Relaxed structures from a DFT study of the aqueous cleavage of the In-N bond of [In(OH)3-NH2]⁻ (a cluster model of InN in an alkali) by H3PO4; 3 further explicit waters

They can include metastable forms and fragments. Learned potentials proposed many of the starting structures.

The reactants' complex (14 H, 1 In, 1 N, 10 O and 1 P atoms, charge -1, singlet), relaxed in B3LYP-D4 in a continuum of water:
27
pbc="F F F"
O -2.91 1.158 -1.165
In -1.186 1.072 -0.019
O -1.258 -1.215 0.002
O 0.737 0.973 -0.873
N -1.059 3.36 0.01
O 3.053 -1.489 2.629
P 1.869 -0.938 1.896
O 2.36 0.268 0.973
O 0.882 -0.295 2.97
O 1.083 -1.918 1.031
O 1.81 -2.279 -1.544
O -0.71 -2.001 -2.544
O -1.2 0.882 2.071
H -3.235 0.259 -1.324
H -1.183 -1.538 -0.933
H 0.768 0.227 -1.492
H -0.255 3.691 0.549
H -1.894 3.79 0.417
H -0.405 -1.514 0.436
H 1.7 0.55 0.229
H -1.261 1.746 2.504
H 1.601 -2.132 -0.582
H 2.4 -1.55 -1.786
H -1.03 -2.873 -2.82
H 0.238 -2.141 -2.286
H 0.046 0.176 2.59
H -0.961 3.733 -0.939

The products' complex (14 H, 1 In, 1 N, 10 O and 1 P atoms, charge -1, singlet), relaxed in B3LYP-D4 in a continuum of water:
27
pbc="F F F"
O 1.024 0.62 -1.841
In -0.45 -1.011 -1.152
O -0.711 -1.719 -3.077
O -1.584 -2.445 -0.029
N -0.651 1.076 2.023
O 0.09 -2.583 1.916
P 1.457 -1.911 1.388
O 2.605 -2.823 1.733
O 1.561 -0.52 2.032
O 1.276 -1.764 -0.155
O -0.853 2.624 -2.079
O 2.482 1.307 0.307
O -1.625 0.637 -0.503
H 1.585 0.902 -1.063
H -0.654 -2.558 1.208
H -2.451 -2.078 0.199
H -0.371 2.05 2.169
H 0.199 0.445 2.084
H -0.176 -1.19 -3.687
H 0.488 1.417 -2.075
H -1.083 0.962 1.061
H -1.353 2.629 -2.909
H -1.3 1.939 -1.503
H 2.208 2.17 0.652
H 2.172 0.642 0.986
H -2.553 0.367 -0.427
H -1.331 0.816 2.743

An intermediate (14 H, 1 In, 1 N, 10 O and 1 P atoms, charge -1, singlet), relaxed in B3LYP-D4 in a continuum of water:
27
pbc="F F F"
O -2.38 0.224 -1.877
In -0.889 -0.156 -0.451
O -1.031 -2.441 -0.734
O 0.822 0.042 -1.756
N -2.468 -0.277 1.174
O 2.574 -1.779 2.202
P 1.716 -1.693 0.97
O 2.618 -1.015 -0.191
O 0.509 -0.713 1.154
O 1.19 -3.029 0.442
O 1.079 2.675 -1.806
O 0.569 1.541 2.57
O -0.648 2.036 0.191
H -1.966 0.383 -2.737
H -1.014 -2.697 -1.67
H 0.663 -0.399 -2.603
H -2.751 -1.245 1.351
H -3.313 0.245 0.93
H -0.165 -2.793 -0.323
H 2.015 -0.618 -0.902
H -0.012 2.45 -0.449
H 1.978 2.914 -1.534
H 1.083 1.675 -1.889
H 0.663 0.646 2.143
H 1.472 1.879 2.661
H -0.193 2.044 1.073
H -2.12 0.1 2.06

A reactant or product on its own (5 H, 1 In, 7 O and 1 P atoms, charge -1, singlet), relaxed in B3LYP-D4 in a continuum of water:
14
pbc="F F F"
O 2.056 1.973 -1.865
P 1.218 1.249 -0.876
O 0.21 2.268 -0.173
O 2.141 0.663 0.287
O 0.366 0.077 -1.404
In -0.838 -1.018 0.022
O -1.763 -2.629 -0.792
O -1.763 0.746 0.637
O 0.725 -1.254 1.379
H -0.596 1.793 0.227
H 1.699 -0.103 0.79
H -2.627 -2.357 -1.139
H -1.946 0.729 1.589
H 1.12 -2.137 1.315
